Relaxed structures from a DFT study of Zr on Ga's site at the inversion domain boundary of the type IDB* on (10-10) in GaN (P63mc)

They can include metastable forms and reference structures, such as a clean host or a free molecule. Learned potentials proposed many of the starting structures, and made any amorphous part.

A guest at one site (Ga143N144Zr, charge +1), relaxed in r2SCAN:
288
Lattice="9.551 0 0 0 10.3685 0 0 0 33.1744" pbc="T T T"
N 6.368 3.198 0.848
Ga 6.368 5.151 0.849
N 0.001 3.196 0.862
N 3.183 3.196 0.862
Ga 0 5.15 0.854
Ga 3.185 5.15 0.854
N 0.001 8.38 0.867
N 3.184 8.38 0.867
N 6.368 8.38 0.865
Ga 0.001 10.332 0.856
Ga 3.184 10.332 0.856
Ga 6.368 10.331 0.853
N 1.592 0.604 1.786
N 4.777 0.602 1.783
N 7.959 0.602 1.783
Ga 1.592 2.556 1.763
Ga 4.782 2.554 1.751
Ga 7.953 2.554 1.751
N 1.592 5.786 1.784
N 4.777 5.789 1.779
N 7.958 5.789 1.779
Ga 1.592 7.74 1.771
Ga 4.777 7.741 1.771
Ga 7.959 7.741 1.771
N 1.592 3.192 3.626
N 4.79 3.198 3.593
N 7.945 3.198 3.593
Ga 1.592 5.151 3.611
Ga 4.783 5.152 3.604
Ga 7.953 5.152 3.604
N 1.592 8.381 3.622
N 4.778 8.379 3.623
N 7.957 8.379 3.623
Ga 1.592 10.331 3.612
Ga 4.782 10.33 3.611
Ga 7.953 10.33 3.611
N 3.186 0.596 4.547
N 6.368 0.604 4.546
N 9.55 0.596 4.547
Ga 3.214 2.541 4.472
Ga 9.522 2.541 4.472
Ga 6.368 2.552 4.516
N 3.187 5.794 4.528
N 6.368 5.784 4.544
N 9.549 5.794 4.528
Ga -0.001 7.743 4.519
Ga 3.185 7.743 4.519
Ga 6.368 7.734 4.53
N 3.295 3.229 6.312
N 9.44 3.229 6.312
N 6.367 3.208 6.366
Ga 3.232 5.191 6.359
Ga 6.368 5.155 6.387
Ga 9.503 5.191 6.359
N 0.008 8.367 6.385
N 3.176 8.367 6.385
N 6.368 8.389 6.378
Ga 3.201 10.311 6.382
Ga 6.368 10.327 6.384
Ga 9.534 10.311 6.382
N 1.592 0.591 7.29
N 4.776 0.586 7.283
N 7.959 0.586 7.283
Ga 4.824 2.563 7.273
Ga 7.911 2.563 7.273
Zr 1.592 2.687 7.305
N 1.592 5.669 7.293
N 4.787 5.787 7.286
N 7.948 5.787 7.286
Ga 1.592 7.725 7.277
Ga 4.784 7.765 7.279
Ga 7.951 7.765 7.279
Ga 4.778 0.648 9.237
Ga 7.956 0.648 9.237
N 4.771 2.634 9.22
N 7.963 2.634 9.22
Ga 4.779 5.847 9.238
Ga 7.955 5.847 9.238
N 1.592 7.803 9.213
N 4.777 7.827 9.221
N 7.958 7.827 9.221
Ga 1.592 0.633 9.274
Ga 1.592 5.829 9.259
N 1.592 2.649 9.353
N 3.186 0.022 10.123
N 6.367 0.027 10.122
N 9.549 0.022 10.123
Ga 6.367 3.266 10.119
N 3.192 5.211 10.131
N 6.367 5.209 10.12
N 9.543 5.211 10.131
Ga 3.185 8.439 10.113
Ga 6.367 8.45 10.117
Ga 9.549 8.439 10.113
Ga 3.225 3.276 10.184
Ga 9.51 3.276 10.184
Ga 3.187 0.672 11.985
Ga 6.367 0.678 11.975
Ga 9.547 0.672 11.985
N 3.196 2.622 11.992
N 6.367 2.628 11.957
N 9.539 2.622 11.992
Ga 3.186 5.867 11.984
Ga 6.367 5.862 11.973
Ga 9.548 5.867 11.984
N 0.001 7.814 11.953
N 3.183 7.814 11.953
N 6.367 7.811 11.953
N 1.592 0.034 12.876
N 4.778 0.031 12.877
N 7.956 0.031 12.877
Ga 1.592 3.264 12.899
Ga 4.787 3.266 12.904
Ga 7.948 3.266 12.904
N 1.592 5.217 12.876
N 4.778 5.219 12.879
N 7.956 5.219 12.879
Ga 1.592 8.448 12.883
Ga 4.778 8.447 12.882
Ga 7.957 8.447 12.882
Ga 1.592 0.672 14.728
Ga 4.777 0.671 14.728
Ga 7.958 0.671 14.728
N 1.592 2.625 14.723
N 4.78 2.624 14.726
N 7.955 2.624 14.726
Ga 1.592 5.857 14.727
Ga 4.777 5.858 14.728
Ga 7.958 5.858 14.728
N 1.592 7.81 14.712
N 4.775 7.81 14.712
N 7.959 7.81 14.712
N 0 0.032 15.632
N 3.184 0.032 15.632
N 6.367 0.031 15.634
Ga 3.184 3.264 15.646
Ga 9.55 3.264 15.646
N -0.001 5.217 15.632
N 3.184 5.217 15.632
N 6.367 5.217 15.635
Ga 0 8.448 15.639
Ga 3.184 8.448 15.639
Ga 6.367 8.448 15.64
Ga 6.367 3.265 15.653
Ga 0 0.671 17.478
Ga 3.184 0.671 17.478
Ga 6.367 0.671 17.479
N 0 2.624 17.473
N 3.184 2.624 17.473
N 6.367 2.624 17.478
Ga 0 5.856 17.478
Ga 3.184 5.856 17.478
Ga 6.367 5.857 17.48
N 0 7.809 17.468
N 3.183 7.809 17.468
N 6.367 7.809 17.469
N 1.592 0.032 18.386
N 4.775 0.032 18.387
N 7.959 0.032 18.387
Ga 1.592 3.265 18.394
Ga 4.775 3.265 18.396
Ga 7.96 3.265 18.396
N 1.592 5.217 18.386
N 4.775 5.217 18.387
N 7.959 5.217 18.387
Ga 1.592 8.449 18.391
Ga 4.775 8.449 18.391
Ga 7.959 8.449 18.391
Ga 1.592 0.671 20.23
Ga 4.775 0.671 20.231
Ga 7.959 0.671 20.231
N 1.592 2.625 20.226
N 4.775 2.625 20.227
N 7.959 2.624 20.227
Ga 1.592 5.856 20.23
Ga 4.775 5.856 20.231
Ga 7.959 5.856 20.231
N 1.592 7.809 20.223
N 4.775 7.809 20.224
N 7.959 7.809 20.224
N 0 0.034 21.141
N 3.183 0.034 21.141
N 6.367 0.034 21.141
Ga 0 3.269 21.138
Ga 3.183 3.269 21.138
Ga 6.367 3.269 21.138
N 0 5.219 21.141
N 3.183 5.219 21.141
N 6.367 5.219 21.141
Ga 0 8.454 21.136
Ga 3.183 8.454 21.136
Ga 6.367 8.454 21.136
Ga 0 0.674 22.989
Ga 3.184 0.674 22.989
Ga 6.367 0.674 22.989
N 0 2.618 22.975
N 3.184 2.618 22.975
N 6.367 2.618 22.975
Ga 0 5.858 22.989
Ga 3.184 5.858 22.989
Ga 6.367 5.858 22.989
N 0 7.802 22.974
N 3.184 7.802 22.974
N 6.367 7.802 22.974
N 1.592 0.045 23.866
N 4.775 0.045 23.867
N 7.959 0.045 23.867
Ga 1.592 3.249 23.859
Ga 4.775 3.249 23.859
Ga 7.959 3.249 23.859
N 1.592 5.23 23.866
N 4.775 5.23 23.866
N 7.959 5.23 23.866
Ga 1.592 8.433 23.859
Ga 4.776 8.433 23.859
Ga 7.959 8.433 23.859
N 1.592 3.185 25.804
N 4.776 3.185 25.805
N 7.959 3.185 25.805
Ga 1.592 5.166 25.81
Ga 4.776 5.166 25.81
Ga 7.959 5.166 25.81
N 1.592 8.369 25.805
N 4.776 8.369 25.805
N 7.959 8.369 25.805
Ga 1.592 10.35 25.81
Ga 4.776 10.35 25.81
Ga 7.959 10.35 25.81
N 0 0.612 26.697
N 3.184 0.612 26.697
N 6.368 0.612 26.697
Ga 0 2.556 26.679
Ga 3.184 2.556 26.679
Ga 6.368 2.556 26.68
N 0 5.797 26.697
N 3.184 5.797 26.697
N 6.368 5.797 26.697
Ga 0 7.741 26.681
Ga 3.184 7.741 26.681
Ga 6.368 7.741 26.681
N 0.001 3.196 28.529
N 3.183 3.196 28.529
N 6.368 3.196 28.529
Ga 0.001 5.145 28.532
Ga 3.184 5.145 28.532
Ga 6.368 5.145 28.532
N 0 8.38 28.531
N 3.184 8.38 28.531
N 6.368 8.38 28.531
Ga 0.001 10.329 28.533
Ga 3.184 10.329 28.533
Ga 6.368 10.329 28.533
N 1.592 0.605 29.448
N 4.775 0.605 29.447
N 7.96 0.605 29.447
Ga 1.592 2.558 29.437
Ga 4.775 2.558 29.436
Ga 7.96 2.558 29.436
N 1.592 5.789 29.447
N 4.775 5.789 29.446
N 7.96 5.789 29.446
Ga 1.592 7.743 29.44
Ga 4.776 7.743 29.439
Ga 7.96 7.743 29.439
N 1.592 3.197 31.283
N 4.774 3.197 31.281
N 7.962 3.197 31.281
Ga 1.592 5.149 31.277
Ga 4.775 5.149 31.276
Ga 7.96 5.149 31.276
N 1.592 8.381 31.286
N 4.775 8.381 31.285
N 7.96 8.381 31.285
Ga 1.592 10.333 31.278
Ga 4.775 10.333 31.278
Ga 7.96 10.333 31.278
N 0.001 0.604 32.203
N 3.184 0.604 32.203
N 6.368 0.604 32.201
Ga 0.001 2.557 32.188
Ga 3.183 2.557 32.188
Ga 6.368 2.557 32.181
N 0.001 5.789 32.201
N 3.184 5.789 32.201
N 6.368 5.79 32.197
Ga 0 7.742 32.193
Ga 3.184 7.742 32.193
Ga 6.368 7.742 32.191

A guest at one site (Ga143N144Zr, charge +1), relaxed in r2SCAN:
288
Lattice="9.551 0 0 0 10.3685 0 0 0 33.1744" pbc="T T T"
Ga 0 10.328 0.843
Ga 3.193 10.327 0.839
Ga 6.358 10.327 0.839
N 0 3.19 0.866
N 3.187 3.192 0.863
N 6.364 3.192 0.863
Ga 0 5.144 0.856
Ga 3.186 5.145 0.855
Ga 6.365 5.145 0.855
N 0 8.376 0.865
N 3.186 8.375 0.864
N 6.365 8.375 0.864
N 1.601 0.6 1.757
N 4.775 0.598 1.784
N 7.95 0.6 1.757
Ga 1.596 2.553 1.763
Ga 4.775 2.552 1.774
Ga 7.954 2.553 1.763
N 1.593 5.782 1.784
N 4.775 5.781 1.789
N 7.958 5.782 1.784
Ga 1.594 7.732 1.763
Ga 4.775 7.733 1.773
Ga 7.957 7.732 1.763
N 1.604 3.192 3.616
N 4.775 3.185 3.627
N 7.947 3.192 3.616
Ga 1.604 5.143 3.612
Ga 4.775 5.142 3.619
Ga 7.947 5.143 3.612
N 1.591 8.369 3.621
N 4.775 8.375 3.623
N 7.96 8.369 3.621
Ga 1.623 10.321 3.563
Ga 4.775 10.327 3.612
Ga 7.928 10.321 3.563
N 0 0.627 4.431
N 3.179 0.59 4.549
N 6.372 0.59 4.549
Ga 3.186 2.546 4.535
Ga 6.365 2.546 4.535
Ga 0 2.591 4.491
N 0 5.75 4.546
N 3.185 5.78 4.548
N 6.366 5.78 4.548
Ga 0 7.689 4.497
Ga 3.188 7.726 4.528
Ga 6.363 7.726 4.528
Zr 0 0.001 6.394
N 0 3.144 6.385
N 3.193 3.2 6.379
N 6.358 3.2 6.379
Ga 0 5.125 6.397
Ga 3.195 5.144 6.391
Ga 6.356 5.144 6.391
N 0 8.303 6.38
N 3.182 8.376 6.378
N 6.369 8.376 6.378
Ga 3.228 10.318 6.393
Ga 6.323 10.318 6.393
N 1.684 0.617 7.346
N 4.776 0.591 7.294
N 7.867 0.617 7.346
Ga 1.625 2.627 7.313
Ga 4.775 2.574 7.284
Ga 7.926 2.627 7.313
N 1.594 5.734 7.291
N 7.957 5.734 7.291
N 4.776 5.774 7.286
Ga 1.619 7.703 7.283
Ga 4.776 7.749 7.278
Ga 7.932 7.703 7.283
N 4.776 2.64 9.225
N 1.593 2.663 9.244
N 7.959 2.663 9.244
Ga 4.776 5.848 9.24
N 1.593 7.819 9.216
N 4.776 7.831 9.217
N 7.958 7.819 9.216
Ga 1.618 0.695 9.303
Ga 4.776 0.661 9.25
Ga 7.933 0.695 9.303
Ga 1.594 5.834 9.251
Ga 7.958 5.834 9.251
N 0 0.036 10.115
N 3.195 0.028 10.144
N 6.356 0.028 10.144
Ga 0 3.284 10.137
Ga 3.196 3.279 10.131
Ga 6.355 3.279 10.131
N 0 5.22 10.13
N 3.189 5.218 10.127
N 6.362 5.218 10.127
Ga 0 8.451 10.108
Ga 3.185 8.45 10.115
Ga 6.367 8.45 10.115
N 0 7.822 11.949
Ga 0 0.68 11.984
Ga 3.191 0.682 11.992
Ga 6.361 0.682 11.992
N 0 2.63 11.962
N 3.186 2.632 11.962
N 6.365 2.632 11.962
Ga 0 5.872 11.98
Ga 3.185 5.869 11.978
Ga 6.366 5.869 11.978
N 3.184 7.817 11.953
N 6.367 7.817 11.953
N 1.592 0.038 12.878
N 4.776 0.035 12.89
N 7.959 0.038 12.878
Ga 1.593 3.27 12.887
Ga 4.776 3.271 12.891
Ga 7.958 3.27 12.887
N 1.592 5.223 12.875
N 4.776 5.223 12.878
N 7.959 5.223 12.875
Ga 1.593 8.453 12.88
Ga 4.776 8.451 12.883
Ga 7.959 8.453 12.88
Ga 1.592 0.677 14.727
Ga 4.776 0.677 14.733
Ga 7.96 0.677 14.727
N 1.592 2.629 14.715
N 4.776 2.629 14.718
N 7.959 2.629 14.715
Ga 1.592 5.862 14.724
Ga 4.776 5.861 14.726
Ga 7.959 5.861 14.724
N 1.592 7.814 14.71
N 4.776 7.813 14.713
N 7.96 7.814 14.71
N 0 0.036 15.632
N 3.182 0.036 15.634
N 6.369 0.036 15.634
Ga 0 3.268 15.639
Ga 3.183 3.268 15.641
Ga 6.368 3.268 15.641
N 0 5.221 15.63
N 3.183 5.221 15.631
N 6.368 5.221 15.631
Ga 0 8.452 15.636
Ga 3.183 8.452 15.637
Ga 6.368 8.452 15.637
Ga 0 0.675 17.476
Ga 3.183 0.675 17.477
Ga 6.368 0.675 17.477
N 0 2.628 17.469
N 3.184 2.627 17.47
N 6.368 2.627 17.47
Ga 0 5.859 17.475
Ga 3.184 5.859 17.475
Ga 6.368 5.859 17.475
N 0 7.812 17.467
N 3.184 7.812 17.467
N 6.368 7.812 17.467
N 1.592 0.035 18.386
N 4.776 0.035 18.385
N 7.96 0.035 18.386
Ga 1.592 3.268 18.39
Ga 4.776 3.268 18.39
Ga 7.96 3.268 18.39
N 1.592 5.22 18.385
N 4.776 5.22 18.385
N 7.96 5.22 18.385
Ga 1.592 8.452 18.388
Ga 4.776 8.452 18.388
Ga 7.96 8.451 18.388
Ga 1.592 0.673 20.228
Ga 4.776 0.673 20.228
Ga 7.96 0.673 20.228
N 1.592 2.627 20.223
N 4.776 2.627 20.223
N 7.959 2.627 20.223
Ga 1.592 5.858 20.228
Ga 4.776 5.858 20.228
Ga 7.959 5.858 20.228
N 1.592 7.811 20.222
N 4.776 7.811 20.222
N 7.959 7.811 20.222
N 0 0.036 21.14
N 3.184 0.036 21.139
N 6.368 0.036 21.139
Ga 0 3.272 21.134
Ga 3.184 3.271 21.134
Ga 6.368 3.271 21.134
N 0 5.221 21.139
N 3.184 5.221 21.139
N 6.368 5.221 21.139
Ga 0 8.456 21.133
Ga 3.184 8.456 21.133
Ga 6.368 8.456 21.133
Ga 0 0.676 22.986
Ga 3.184 0.676 22.986
Ga 6.367 0.676 22.986
N 0 2.619 22.973
N 3.184 2.62 22.973
N 6.367 2.62 22.973
Ga 0 5.86 22.986
Ga 3.184 5.86 22.986
Ga 6.367 5.86 22.986
N 0 7.804 22.972
N 3.184 7.804 22.972
N 6.367 7.804 22.972
N 1.592 0.047 23.864
N 4.776 0.047 23.864
N 7.959 0.047 23.864
Ga 1.592 3.251 23.856
Ga 4.776 3.251 23.856
Ga 7.959 3.251 23.856
N 1.592 5.232 23.865
N 4.776 5.232 23.865
N 7.959 5.232 23.865
Ga 1.592 8.435 23.856
Ga 4.776 8.435 23.856
Ga 7.959 8.435 23.856
N 1.592 3.186 25.803
N 4.775 3.186 25.803
N 7.959 3.186 25.803
Ga 1.592 5.167 25.808
Ga 4.776 5.167 25.808
Ga 7.959 5.167 25.808
N 1.592 8.37 25.803
N 4.775 8.37 25.803
N 7.959 8.37 25.803
Ga 1.592 10.351 25.807
Ga 4.775 10.351 25.807
Ga 7.959 10.351 25.807
N 0 0.613 26.695
N 3.183 0.613 26.694
N 6.368 0.613 26.694
Ga 0 2.557 26.678
Ga 3.183 2.557 26.677
Ga 6.368 2.557 26.677
N 0 5.797 26.697
N 3.184 5.797 26.697
N 6.367 5.797 26.697
Ga 0 7.741 26.678
Ga 3.183 7.741 26.677
Ga 6.367 7.741 26.677
N 0 3.195 28.53
N 3.183 3.195 28.529
N 6.368 3.195 28.529
Ga 0 5.144 28.531
Ga 3.183 5.144 28.531
Ga 6.368 5.144 28.531
N 0 8.379 28.53
N 3.183 8.379 28.529
N 6.368 8.379 28.529
Ga 0 10.328 28.529
Ga 3.183 10.328 28.527
Ga 6.368 10.328 28.527
N 1.592 0.604 29.444
N 4.775 0.604 29.44
N 7.959 0.604 29.444
Ga 1.592 2.558 29.437
Ga 4.775 2.558 29.435
Ga 7.959 2.558 29.437
N 1.592 5.788 29.448
N 4.775 5.788 29.446
N 7.959 5.788 29.448
Ga 1.592 7.741 29.437
Ga 4.775 7.741 29.435
Ga 7.959 7.741 29.437
N 1.592 3.194 31.285
N 4.775 3.195 31.282
N 7.959 3.194 31.285
Ga 1.592 5.146 31.278
Ga 4.775 5.147 31.276
Ga 7.959 5.146 31.278
N 1.592 8.378 31.285
N 4.775 8.378 31.282
N 7.959 8.378 31.285
Ga 1.592 10.33 31.272
Ga 4.775 10.33 31.266
Ga 7.958 10.33 31.272
N 0 0.602 32.195
N 3.187 0.602 32.192
N 6.364 0.602 32.192
Ga 0 2.555 32.19
Ga 3.185 2.555 32.189
Ga 6.365 2.555 32.189
N 0 5.785 32.204
N 3.184 5.785 32.203
N 6.367 5.785 32.203
Ga 0 7.737 32.189
Ga 3.185 7.737 32.189
Ga 6.366 7.737 32.189

A guest at one site (Ga143N144Zr, charge +1), relaxed in r2SCAN:
288
Lattice="9.551 0 0 0 10.3685 0 0 0 33.1744" pbc="T T T"
N 3.197 3.196 0.841
N 6.353 3.196 0.841
Ga 3.19 5.15 0.847
Ga 6.36 5.15 0.847
N -0.001 3.189 0.867
Ga -0.001 5.147 0.852
N -0.001 8.379 0.866
N 3.186 8.378 0.866
N 6.364 8.378 0.866
Ga -0.001 10.328 0.854
Ga 3.19 10.328 0.852
Ga 6.36 10.328 0.852
Ga 1.619 2.546 1.721
Ga 7.931 2.546 1.721
N 1.593 0.596 1.789
N 4.775 0.601 1.789
N 7.957 0.596 1.789
Ga 4.775 2.552 1.767
N 1.594 5.788 1.772
N 4.775 5.783 1.787
N 7.956 5.788 1.772
Ga 1.593 7.739 1.766
Ga 4.775 7.738 1.779
Ga 7.957 7.739 1.766
N 1.681 3.225 3.567
N 4.775 3.197 3.616
N 7.869 3.225 3.567
Ga 1.627 5.197 3.604
Ga 4.775 5.154 3.622
Ga 7.923 5.197 3.604
N 1.593 8.35 3.626
N 7.957 8.35 3.626
N 4.775 8.378 3.626
Ga 1.617 10.292 3.611
Ga 4.775 10.327 3.622
Ga 7.933 10.292 3.611
Ga 3.228 2.542 4.545
Ga 6.323 2.542 4.545
Ga 0 7.719 4.546
N 0 0.536 4.552
N 3.181 0.596 4.551
N 6.369 0.596 4.551
Zr 0 2.598 4.554
N 0 5.731 4.553
N 3.194 5.79 4.556
N 6.356 5.79 4.556
Ga 3.193 7.738 4.55
Ga 6.357 7.738 4.55
N 3.18 3.202 6.382
N 6.37 3.202 6.382
Ga 3.188 5.153 6.406
Ga 6.362 5.153 6.406
N 0 8.362 6.39
N 3.185 8.391 6.387
N 6.365 8.391 6.387
Ga 0 10.296 6.444
Ga 3.186 10.333 6.41
Ga 6.364 10.333 6.41
N 0 3.239 6.513
Ga 0 5.196 6.453
N 1.591 0.595 7.29
N 4.775 0.599 7.284
N 7.959 0.595 7.29
Ga 1.625 2.577 7.342
Ga 4.775 2.578 7.291
Ga 7.925 2.577 7.342
N 1.606 5.784 7.294
N 4.775 5.776 7.285
N 7.945 5.784 7.294
Ga 1.603 7.761 7.293
Ga 4.775 7.759 7.287
Ga 7.947 7.761 7.293
Ga 4.775 0.658 9.243
N 4.775 2.641 9.227
Ga 4.775 5.843 9.243
N 1.593 7.827 9.229
N 4.775 7.823 9.224
N 7.958 7.827 9.229
Ga 1.593 0.647 9.257
Ga 7.957 0.647 9.257
N 1.6 2.63 9.257
N 7.951 2.63 9.257
Ga 1.596 5.847 9.253
Ga 7.955 5.847 9.253
N 0 0.023 10.126
N 3.188 0.024 10.124
N 6.363 0.024 10.124
Ga 0 3.268 10.129
Ga 3.192 3.269 10.134
Ga 6.359 3.269 10.134
N 0 5.211 10.119
N 3.186 5.211 10.125
N 6.365 5.211 10.125
Ga 0 8.448 10.122
Ga 3.187 8.449 10.12
Ga 6.363 8.449 10.12
Ga 0 0.678 11.977
Ga 3.185 0.677 11.976
Ga 6.365 0.677 11.976
N 0 2.627 11.961
N 3.187 2.626 11.964
N 6.364 2.626 11.964
Ga 0 5.861 11.974
Ga 3.185 5.863 11.976
Ga 6.366 5.863 11.976
N 0 7.81 11.956
N 3.184 7.811 11.956
N 6.366 7.811 11.956
N 1.592 0.033 12.874
N 4.775 0.032 12.877
N 7.958 0.033 12.874
Ga 1.592 3.264 12.884
Ga 4.775 3.264 12.89
Ga 7.958 3.263 12.884
N 1.592 5.217 12.874
N 4.775 5.217 12.877
N 7.959 5.217 12.874
Ga 1.592 8.447 12.88
Ga 4.775 8.447 12.882
Ga 7.958 8.447 12.88
Ga 1.592 0.672 14.721
Ga 4.775 0.672 14.723
Ga 7.959 0.672 14.721
N 1.592 2.625 14.714
N 4.775 2.624 14.718
N 7.959 2.625 14.714
Ga 1.591 5.857 14.72
Ga 4.775 5.857 14.722
Ga 7.959 5.857 14.72
N 1.592 7.809 14.711
N 4.775 7.809 14.713
N 7.959 7.809 14.711
N 0 0.032 15.629
N 3.183 0.032 15.63
N 6.367 0.032 15.63
Ga 0 3.264 15.636
Ga 3.183 3.264 15.637
Ga 6.367 3.264 15.637
N 0 5.217 15.629
N 3.183 5.217 15.629
N 6.367 5.217 15.629
Ga 0 8.448 15.634
Ga 3.183 8.448 15.635
Ga 6.367 8.448 15.635
Ga 0 0.672 17.471
Ga 3.183 0.672 17.472
Ga 6.367 0.672 17.472
N 0 2.625 17.467
N 3.183 2.625 17.468
N 6.367 2.625 17.468
Ga 0 5.857 17.471
Ga 3.183 5.857 17.471
Ga 6.367 5.857 17.471
N 0 7.809 17.466
N 3.183 7.809 17.467
N 6.367 7.809 17.467
N 1.591 0.033 18.383
N 4.775 0.033 18.383
N 7.959 0.033 18.383
Ga 1.591 3.265 18.386
Ga 4.775 3.265 18.386
Ga 7.959 3.265 18.386
N 1.591 5.218 18.383
N 4.775 5.218 18.383
N 7.959 5.218 18.383
Ga 1.591 8.45 18.385
Ga 4.775 8.45 18.385
Ga 7.959 8.45 18.385
Ga 1.591 0.672 20.224
Ga 4.775 0.672 20.224
Ga 7.959 0.672 20.224
N 1.591 2.626 20.221
N 4.775 2.626 20.221
N 7.959 2.626 20.221
Ga 1.591 5.857 20.224
Ga 4.775 5.857 20.224
Ga 7.959 5.857 20.224
N 1.591 7.81 20.221
N 4.775 7.81 20.221
N 7.959 7.81 20.221
N -0.001 0.036 21.138
N 3.183 0.036 21.138
N 6.367 0.036 21.138
Ga -0.001 3.271 21.13
Ga 3.183 3.271 21.13
Ga 6.367 3.271 21.13
N -0.001 5.22 21.137
N 3.183 5.22 21.137
N 6.367 5.22 21.137
Ga -0.001 8.455 21.13
Ga 3.183 8.455 21.13
Ga 6.367 8.455 21.13
Ga -0.001 0.676 22.982
Ga 3.183 0.676 22.982
Ga 6.367 0.676 22.982
N -0.001 2.62 22.97
N 3.183 2.62 22.97
N 6.367 2.62 22.97
Ga -0.001 5.861 22.982
Ga 3.183 5.861 22.982
Ga 6.367 5.861 22.982
N -0.001 7.805 22.971
N 3.183 7.805 22.971
N 6.367 7.804 22.971
N 1.591 0.048 23.863
N 4.775 0.048 23.863
N 7.959 0.048 23.863
Ga 1.591 3.252 23.851
Ga 4.775 3.252 23.851
Ga 7.959 3.252 23.851
N 1.591 5.233 23.862
N 4.775 5.233 23.863
N 7.959 5.233 23.862
Ga 1.591 8.436 23.852
Ga 4.775 8.436 23.853
Ga 7.959 8.436 23.852
N 1.591 3.188 25.8
N 4.775 3.187 25.8
N 7.959 3.188 25.8
Ga 1.591 5.168 25.803
Ga 4.775 5.168 25.803
Ga 7.959 5.168 25.803
N 1.591 8.372 25.802
N 4.775 8.372 25.802
N 7.959 8.372 25.802
Ga 1.591 10.352 25.804
Ga 4.775 10.352 25.804
Ga 7.959 10.352 25.804
N -0.001 0.614 26.695
N 3.183 0.614 26.694
N 6.367 0.614 26.695
Ga -0.001 2.558 26.673
Ga 3.182 2.558 26.671
Ga 6.368 2.558 26.671
N -0.001 5.799 26.694
N 3.183 5.799 26.693
N 6.367 5.799 26.693
Ga -0.001 7.743 26.675
Ga 3.183 7.743 26.674
Ga 6.367 7.743 26.674
N -0.001 3.197 28.526
N 3.181 3.197 28.524
N 6.368 3.197 28.524
Ga -0.001 5.146 28.526
Ga 3.182 5.146 28.525
Ga 6.367 5.146 28.525
N -0.001 8.381 28.529
N 3.183 8.381 28.528
N 6.367 8.381 28.528
Ga -0.001 10.329 28.528
Ga 3.182 10.329 28.527
Ga 6.367 10.329 28.527
N 1.591 0.605 29.446
N 4.775 0.605 29.444
N 7.959 0.605 29.446
Ga 1.591 2.559 29.43
Ga 4.775 2.558 29.423
Ga 7.959 2.559 29.43
N 1.591 5.789 29.445
N 4.775 5.79 29.441
N 7.959 5.789 29.445
Ga 1.591 7.743 29.434
Ga 4.775 7.743 29.433
Ga 7.959 7.743 29.434
N 1.591 3.196 31.28
N 4.775 3.198 31.268
N 7.959 3.196 31.28
Ga 1.592 5.149 31.272
Ga 7.958 5.149 31.272
Ga 4.775 5.15 31.268
N 1.591 8.379 31.285
N 4.775 8.38 31.282
N 7.959 8.379 31.285
Ga 1.591 10.331 31.274
Ga 4.775 10.33 31.271
Ga 7.959 10.331 31.274
N -0.001 0.603 32.204
N 3.184 0.602 32.2
N 6.366 0.602 32.2
Ga -0.001 2.555 32.18
Ga 3.189 2.554 32.171
Ga 6.361 2.554 32.171
N -0.001 5.786 32.201
N 3.185 5.788 32.197
N 6.365 5.788 32.197
Ga -0.001 7.74 32.19
Ga 3.184 7.741 32.189
Ga 6.366 7.741 32.189
